Relaxed structures: amorphous Si50La34Mg16 oxide

A learned potential made each cell by melting and quenching, and DFT then relaxed it at 0 K.

A cell of the glass, with its volume free (La12Mg6O60Si18), relaxed in r2SCAN+rVV10:
96
Lattice="10.9936 0 0 0 10.9936 0 0 0 10.9936" pbc="T T T"
Si 8.569 0.909 0.183
La 0.047 3.325 0.211
O 9.14 5.313 0.239
O 5.359 6.717 0.254
Mg 10.678 6.752 0.521
O 7.082 0.781 0.775
O 4.896 2.596 1.008
O 2.051 7.441 0.983
Si 2.157 5.829 1.231
O 9.748 1.155 1.291
O 6.846 4.174 1.446
O 0.669 5.258 1.434
Si 8.261 4.994 1.545
Si 8.206 7.981 1.58
O 9.821 8.184 1.572
La 4.258 8.243 1.91
La 0.205 10.166 2.108
Si 5.851 3.052 2.229
O 7.283 9.074 2.22
O 7.901 6.439 2.265
O 4.815 10.596 2.282
O 9.237 4.016 2.489
O 3.149 5.616 2.529
Mg 6.756 10.945 2.606
O 2.398 9.936 2.833
O 0.874 1.714 2.86
Mg 9.927 1.86 3.121
O 6.64 1.999 3.133
O 5.015 4.021 3.31
Si 3.662 10.788 3.436
O 3.397 1.387 3.528
O 9.486 0.08 3.843
Si 3.572 4.669 3.784
O 5.117 7.753 3.796
Si 1.968 2.003 4.017
O 2.426 3.597 4.209
Si 9.344 4.292 4.157
O 9.961 5.762 4.342
O 10.283 3.098 4.643
La 6.473 6.163 4.65
O 6.916 10.649 4.6
O 7.819 4.195 4.652
O 4.051 10.206 4.908
Mg 6.851 2.497 5.031
O 1.475 6.617 5.029
Si 8.398 0.051 5.065
Mg 5.74 9.124 5.139
O 3.996 5.417 5.166
O 7.55 8.119 5.342
Si 10.944 6.541 5.39
O 1.63 1.364 5.484
O 10.261 8.016 5.483
O 8.353 1.512 5.751
Mg 2.989 7.146 6.11
Si 8.858 8.473 6.174
O 9.032 10.116 6.3
O 5.437 2.507 6.378
O 4.961 7.672 6.567
La 10.523 1.897 6.707
O 10.613 5.744 6.849
La 3.461 3.92 6.989
O 6.865 5.827 6.985
La 2.914 10.64 7.005
O 1.139 3.518 7.256
O 2.326 8.556 7.417
Si 5.667 6.684 7.651
O 8.871 7.958 7.697
O 5.036 0.214 7.849
Si 5.528 1.735 7.802
Si 0.695 4.962 7.846
O 2.076 5.809 7.768
O 9.057 3.369 7.932
O 4.557 5.69 8.326
O 0.734 0.322 8.361
O 6.976 1.718 8.575
La 8.759 5.864 8.706
O 4.518 2.607 8.8
O 6.371 7.493 8.893
Si 7.968 2.927 9.02
La 10.166 9.454 8.994
O 0.009 4.793 9.289
La 2.388 7.488 9.44
O 7.128 4.231 9.464
O 2.955 10.677 9.611
O 0.087 7.501 9.749
Si 1.495 0.359 9.862
O 8.827 10.684 10.188
O 8.788 2.345 10.329
O 1.557 1.857 10.441
La 4.989 4.475 10.456
Si 6.214 7.861 10.461
La 4.956 0.501 10.649
O 5.371 9.204 10.732
O 0.677 10.311 10.82
O 2.777 5.201 10.866
O 7.786 7.799 10.954

A cell of the glass, with its volume free (La12Mg6O60Si18), relaxed in r2SCAN+rVV10:
96
Lattice="10.8646 0 0 0 10.8646 0 0 0 10.8646" pbc="T T T"
O 0.272 1.745 0.044
Si 3.062 9.668 0.012
O 4.436 4.304 0.27
Si 1.168 3.057 0.555
O 2.153 6.482 0.914
La 8.526 3.504 1.017
O 6.826 5.336 1.101
La 9.256 10.522 1.261
O 6.13 2.392 1.499
O 2.398 2.514 1.535
O 6.604 7.946 1.537
O 0.136 3.842 1.562
O 3.001 9.399 1.638
O 6.982 10.74 2.033
O 4.439 0.613 2.155
Si 6.513 6.501 2.196
La 3.176 4.927 2.328
O 0.358 10.328 2.302
Si 6.025 1.102 2.42
O 9.205 1.551 2.732
La 1.033 8.158 2.803
Si 3.8 10.147 2.884
O 5.14 6.124 2.954
O 10.265 6.344 3.159
O 8.85 8.619 3.159
Mg 6.89 9.189 3.186
O 7.644 6.301 3.344
La 1.067 1.325 3.398
O 4.942 9.19 3.415
O 7.997 3.692 3.649
Si 9.001 7.137 3.748
Mg 0.008 4.604 3.811
O 6.044 1.379 4.023
O 1.812 3.931 3.969
O 2.58 6.857 4.016
O 2.728 10.488 4.031
Si 8.84 2.391 4.069
Mg 4.38 7.547 4.194
O 10.31 2.832 4.627
O 4.239 3.889 4.738
O 0.309 8.429 5.017
O 7.143 10.002 5.022
La 6.32 4.773 5.196
Si 6.815 0.668 5.266
Si 2.741 3.566 5.277
O 6.036 7.28 5.325
O 8.188 1.585 5.369
O 8.828 7.039 5.431
O 2.326 2.007 5.572
O 0.305 0.233 5.684
O 10.822 5.319 5.691
O 3.881 8.523 6.244
Mg 7.712 8.611 6.242
Si 0.009 9.549 6.159
Si 9.532 5.886 6.426
La 1.864 6.905 6.39
O 5.785 0.839 6.535
O 2.326 4.381 6.621
La 2.831 10.834 6.633
O 8.389 4.795 6.74
Si 5.157 7.589 6.694
La 10.675 2.308 6.917
O 9.43 9.399 6.897
O 4.523 6.133 7.023
O 1.226 9.205 7.229
O 6.099 3.394 7.283
O 6.257 8.316 7.635
Si 5.563 1.944 7.734
O 10.09 6.589 7.804
O 4.017 1.962 8.221
O 8.72 2 8.288
O 1.072 1.051 8.365
Mg 7.828 3.903 8.399
La 3.601 4.578 8.595
Mg 9.56 9.238 8.831
O 2.192 6.335 8.895
O 6.302 1.336 9.073
Si 7.911 1.05 9.357
Si 9.648 6.409 9.422
O 8.003 10.299 9.364
O 8.62 7.649 9.628
O 9.14 4.911 9.686
O 5.504 6.259 9.813
Si 0.823 0.57 9.888
O 6.695 3.8 9.968
La 6.38 8.468 10.001
O 1.929 3.632 10.124
O 10.671 10.214 10.064
O 2.196 8.522 10.19
O 0.064 6.902 10.308
Si 1.695 6.96 10.298
O 4.555 9.946 10.389
O 2.318 0.23 10.527
Si 5.86 4.958 10.675
O 8.349 1.509 10.837
La 4.288 1.892 10.829

A cell of the glass, with its volume free (La14Mg6O65Si19), relaxed in r2SCAN+rVV10:
104
Lattice="11.1984 0 0 0 11.1984 0 0 0 11.1984" pbc="T T T"
O 7.211 10.21 0.067
O 4.968 4.09 0.206
La 0.938 4.371 0.392
O 9.601 3.571 0.707
Si 6.362 8.973 0.666
O 2.792 10.577 0.702
O 7.171 3.037 0.969
Si 3.967 5.095 1.035
O 7.896 5.558 0.998
La 3.093 8.368 0.964
O 7.547 7.931 1.077
O 0.51 8.645 1.292
La 8.05 0.633 1.575
Si 8.293 4.066 1.565
O 10.547 0.325 1.726
La 3.584 1.304 1.695
O 5.321 9.16 1.868
O 3.067 4.105 2.009
O 4.553 6.225 2.013
Si 7.915 6.773 2.161
O 5.817 1.297 2.438
O 1.306 1.97 2.54
O 0.317 5.281 2.48
O 9.45 6.987 2.654
Mg 10.759 9.359 2.859
Si 0.239 0.82 3.014
O 8.453 4.299 3.108
Si 10.699 6.294 3.443
O 6.951 6.704 3.424
O 8.942 9.921 3.369
O 8.193 1.718 3.502
Mg 3.731 5.358 3.548
O 2.973 8.481 3.467
O 0.914 10.675 3.61
O 0.305 7.715 3.806
O 4.03 0.522 4.028
Si 5.67 0.793 3.952
O 6.52 10.577 4.074
O 10.611 1.637 4.241
La 1.131 3.757 4.169
La 5.389 8.345 4.261
O 2.182 6.118 4.41
Si 1.865 7.694 4.4
Si 8.025 10.107 4.674
Si 9.041 1.628 4.841
O 10.536 5.452 4.821
Mg 2.524 10.424 4.866
O 3.399 3.906 5.026
La 7.135 4.693 5.02
O 4.907 6.014 5.023
O 6.033 1.788 5.189
O 7.578 8.801 5.508
O 8.537 0.203 5.563
O 1.855 8.58 5.747
O 1.932 0.884 5.859
O 8.748 2.79 5.977
Si 4.078 5.041 6.06
O 4.238 10.097 6.062
La 4.077 1.799 6.32
O 0.631 3.105 6.391
O 8.168 5.846 6.581
O 10.136 9.183 6.726
O 10.605 0.761 6.845
Si 0.816 1.548 6.805
O 5.226 4.116 6.799
Mg 8.668 7.804 6.864
La 10.158 4.678 7.053
O 3.187 5.746 7.187
Si 4.572 10.069 7.64
Si 10.163 10.553 7.572
La 0.958 8.186 7.877
O 5.225 8.575 7.934
O 5.581 0.189 8.004
La 7.554 1.611 8.003
O 10.289 6.738 8.116
O 8.756 10.875 8.322
O 1.329 1.534 8.352
O 3.755 2.421 8.603
O 0.121 10.27 8.688
O 3.363 10.364 8.674
O 7.68 8.268 8.859
La 4.337 4.831 9.015
Si 6.103 7.885 9.101
O 6.138 6.293 9.224
Si 2.247 2.49 9.276
O 9.416 3.821 9.261
O 1.881 4.036 9.411
O 6.473 3.23 9.47
Mg 4.252 0.674 9.634
La 8.789 6.314 9.896
Mg 8.5 9.755 9.864
O 1.395 8.248 10.211
O 8.664 1.468 10.381
Si 9.688 2.71 10.438
O 9.892 8.614 10.54
O 0.026 2.264 10.57
O 5.492 8.421 10.563
O 2.544 1.67 10.654
La 0.817 11.116 10.779
Si 6.043 2.889 10.978
O 5.339 1.451 11.06
O 3.044 5.824 11.128
O 10.912 6.325 11.082
Si 0.052 7.929 11.112

A cell of the glass, with its volume free (La12Mg6O62Si19), relaxed in r2SCAN+rVV10:
99
Lattice="11.1267 0 0 0 11.1267 0 0 0 11.1267" pbc="T T T"
O 10.006 2.946 0.018
O 4.647 6.492 0.071
La 6.864 7.44 0.051
O 10.052 10.462 0.264
O 7.102 5.096 0.406
O 6.334 2.728 0.525
La 1.756 4.626 0.524
O 3.898 4.058 0.873
O 4.79 9.094 0.93
O 5.962 0.162 0.982
La 8.124 0.854 0.978
O 8.08 9.07 1.272
Si 7.012 3.892 1.446
O 10.747 8.212 1.469
O 2.243 9.115 1.451
Si 9.651 9.443 1.479
Si 10.007 3.331 1.586
O 10.765 4.696 1.836
La 4.47 2.004 2.007
O 2.011 2.632 2.013
O 8.441 3.281 2.023
O 1.617 6.599 2.109
Si 1.13 8.146 2.183
Si 3.699 9.319 2.171
O 6.574 6.867 2.363
O 10.62 2.143 2.527
La 4.342 5.869 2.611
O 6.104 4.001 2.781
O 9.565 10.361 2.814
O 3.982 10.739 2.897
O 7.155 1.042 3.228
Si 1.025 2.227 3.202
O 4.05 8.182 3.265
La 6.736 10.022 3.444
O 0.87 8.865 3.612
Si 7.208 6.498 3.801
O 1.374 0.831 3.905
O 8.349 5.356 3.927
Mg 11.126 10.608 3.889
O 3.634 4.283 4.042
La 10.76 5.723 4
O 7.986 7.905 4.222
O 4.731 1.858 4.387
O 0.876 3.395 4.391
La 7.419 2.888 4.665
O 5.933 6.451 4.811
O 1.579 6.561 4.885
Si 4.137 3.213 5.114
Mg 4.39 8.106 5.193
La 3.306 0.11 5.333
O 10.244 7.678 5.507
Mg 0.926 8.478 5.543
O 8.438 9.895 5.524
Si 8.789 8.286 5.577
O 5.577 9.702 5.562
O 8.92 1.348 5.712
O 2.792 2.628 5.872
O 10.938 10.488 5.872
Si 1.233 3.406 6.041
O 5.391 3.641 6.048
O 2.77 9.148 5.954
O 10.668 4.24 6.163
Si 9.455 11.066 6.241
Si 2.274 6.269 6.285
O 3.836 6.577 6.324
O 8.023 4.454 6.632
O 1.885 4.761 6.813
O 8.082 7.75 6.98
La 5.904 5.62 7.148
O 0.791 2.301 7.17
Si 9.479 4.404 7.27
O 1.474 7.227 7.386
La 6.554 10.14 7.631
O 9.05 10.735 7.786
O 4.314 11.102 7.814
Mg 2.857 8.601 7.858
O 9.887 5.866 8.021
Si 8.755 7.039 8.383
O 9.526 3.371 8.515
Mg 0.967 5.662 8.541
Si 1.162 2.368 8.745
O 4.315 7.771 8.827
O 2.041 10.148 8.818
Si 3.221 0.133 9.011
O 7.41 6.428 9.006
O 2.56 1.628 9.079
O 4.582 5.117 9.057
O 9.465 8.122 9.307
La 10.725 10.065 9.27
O 11.065 1.444 9.388
O 1.093 3.84 9.392
Si 9.647 2.275 9.672
Si 3.904 6.488 9.731
O 8.417 1.312 9.862
O 2.286 6.269 9.914
O 6.26 9.718 9.93
O 3.966 11.105 10.464
Mg 5.328 4.38 10.699
Si 5.263 10.311 11.048

A cell of the glass, with its volume free (La12Mg6O60Si18), relaxed in r2SCAN+rVV10:
96
Lattice="11.1424 0 0 0 11.1424 0 0 0 11.1424" pbc="T T T"
O 10.562 10.737 0.094
O 4.518 4.294 0.367
Si 10.901 4.524 0.409
La 5.281 10.505 0.478
La 1.255 1.548 0.564
La 8.496 6.995 0.596
Mg 5.816 2.817 0.77
Si 5.131 5.757 0.768
O 1.123 3.848 0.924
Si 0.917 8.035 0.888
La 8.629 1.127 1.147
O 6.715 5.599 1.051
O 1.851 6.773 1.146
O 6.503 1.005 1.325
O 3.394 0.622 1.436
O 10.531 8.06 1.394
O 9.874 5.119 1.499
O 1.586 9.353 1.711
Mg 10.419 9.979 2.054
O 11.01 0.833 2.231
O 4.522 6.238 2.206
O 8.455 10.035 2.209
O 5.834 9.435 2.346
O 6.057 3.284 2.762
O 7.652 7.573 2.77
Mg 2.766 6.518 2.861
Si 3.284 1.001 2.993
O 2.325 2.351 2.958
Si 7.283 9.159 3.013
Mg 9.722 4.252 3.235
O 8.851 2.475 3.297
Si 1.687 9.48 3.355
La 6.237 5.605 3.588
O 2.439 10.913 3.739
O 0.241 3.596 3.842
O 4.585 1.293 3.872
O 0.159 9.656 3.878
Si 1.826 3.6 4.03
O 2.403 8.169 3.961
Si 5.681 2.486 4.114
O 2.53 5.025 4.056
O 8.567 5.275 4.368
La 0.278 1.2 4.485
O 7.342 9.458 4.636
Si 8.462 1.763 4.686
O 9.197 0.345 4.788
O 6.871 1.649 4.922
O 5.267 3.646 5.151
O 2.124 2.805 5.431
O 4.524 6.259 5.488
La 9.57 9.361 5.663
Si 8.484 5.975 5.802
O 7.04 6.758 5.832
O 9.202 2.553 5.95
O 9.648 7.008 6.192
Mg 6.308 9.913 6.239
La 2.731 7.704 6.3
O 0.274 10.999 6.414
La 3.551 4.208 6.567
Si 5.587 6.896 6.561
O 5.105 8.45 6.651
O 8.347 4.835 6.953
Si 9.42 3.62 7.15
O 0.585 8.559 7.197
O 2.7 9.99 7.277
O 10.866 4.218 7.366
O 5.235 11.124 7.419
O 7.872 9.759 7.532
Si 1.043 10.108 7.473
O 2.134 6.035 7.826
O 5.365 6.231 7.988
O 4.57 2.809 8.154
La 10.909 6.361 8.23
Si 3.966 10.529 8.247
O 8.827 2.906 8.527
La 6.686 1.609 8.568
O 3.165 0.62 8.973
O 0.625 10.598 8.961
Si 7.99 9.567 9.157
Mg 5.377 7.702 9.307
O 4.397 9.437 9.343
Si 3.794 2.074 9.384
O 9.58 9.037 9.422
O 8.755 5.306 9.852
O 7.131 8.394 9.888
O 7.633 10.994 9.887
O 2.553 2.904 9.952
Si 8.717 3.724 10.005
Si 10.93 9.737 10.051
O 5.05 1.649 10.34
La 2.616 5.247 10.387
O 0.213 5.583 10.397
O 0.817 8.499 10.439
O 7.471 2.92 10.647
O 4.578 6.759 10.768
O 10.069 3.207 10.86

A cell of the glass, with its volume free (La14Mg6O65Si19), relaxed in r2SCAN+rVV10:
104
Lattice="11.3224 0 0 0 11.3224 0 0 0 11.3224" pbc="T T T"
O 4.795 0.716 0.583
O 2.742 2.588 0.57
O 6.986 3.138 0.65
Si 2.655 9.905 0.642
O 9.803 3.489 0.746
O 0.013 6.377 0.665
O 4.838 4.571 0.787
O 1.375 8.959 0.772
La 4.717 6.999 0.981
O 9.977 9.256 0.962
La 7.115 0.903 1.176
Si 3.417 1.306 1.233
La 0.85 4.383 1.232
O 2.396 0.024 1.463
O 7.056 6.897 1.549
O 3.9 9.254 1.497
O 7.66 9.848 1.947
O 9.547 0.389 2.009
Si 9.268 10.068 2.166
La 8.129 4.74 2.313
O 2.139 6.315 2.264
Mg 4.559 3.579 2.511
La 0.031 7.738 2.503
O 11.2 2.566 2.645
O 3.832 1.695 2.77
O 9.453 6.534 3.044
Si 10.025 1.568 3.069
O 6.288 3.211 3.175
O 4.553 6.516 3.349
La 4.278 10.537 3.437
O 8.589 2.275 3.465
O 3.026 4.229 3.533
Si 3.06 5.886 3.525
O 9.699 9.379 3.549
O 6.478 0.587 3.639
La 7.737 7.882 3.854
La 1.761 2.11 4.053
Si 6.981 2.094 4.075
O 10.755 0.767 4.276
O 2.235 11.267 4.546
O 7.404 5.192 4.655
O 5.59 9.264 4.721
O 2.5 6.348 4.96
O 0.605 3.67 5.375
O 2.563 8.991 5.447
O 6.841 2.166 5.647
Si 10.483 0.25 5.813
Si 1.751 10.313 5.773
La 4.312 7.673 6.003
O 0.105 10.231 5.958
O 8.954 0.421 6.149
Si 6.762 5.219 6.121
O 8.085 9.095 6.098
O 2.873 2.257 6.22
La 6.697 10.993 6.178
O 5.128 5.105 6.357
La 2.587 4.633 6.477
O 7.058 6.846 6.488
Si 11.141 3.003 6.617
O 0.036 1.359 6.688
O 9.649 3.405 6.815
Mg 8.092 2.391 7.054
O 4.68 0.601 7.212
Si 8.106 7.924 7.161
O 2.192 11.056 7.19
Si 3.151 1.113 7.311
O 9.614 7.405 7.414
O 7.299 4.391 7.478
O 2.692 6.844 7.636
O 0.765 3.497 7.895
O 5.217 9.382 8.004
O 7.363 0.945 8.3
Mg 5.511 4.457 8.446
O 0.051 5.862 8.591
O 7.415 8.197 8.639
O 5.043 6.826 8.665
O 3.564 4.735 8.827
Si 10.392 7.154 8.841
O 2.853 1.505 8.869
Si 3.435 6.372 8.969
Si 5.793 8.252 8.993
Si 0.183 4.355 9.144
O 9.636 10.895 9.104
Mg 8.346 4.955 9.172
O 11.289 8.359 9.412
La 0.585 11.037 9.371
La 4.917 0.062 9.541
Si 8.3 0.356 9.492
O 10.003 3.771 9.549
O 9.208 6.604 9.822
O 5.13 2.901 9.949
Mg 3.031 3.15 9.996
O 6.625 4.984 10.104
O 1.268 4.208 10.297
O 2.956 6.889 10.407
O 2.875 10.328 10.41
O 11.259 1.615 10.538
O 8.644 1.666 10.473
O 7.277 10.854 10.485
O 5.74 8.491 10.577
Si 9.983 2.563 10.766
Mg 1.11 7.511 10.806
Si 5.89 3.863 11.047
La 8.123 8.278 11.212
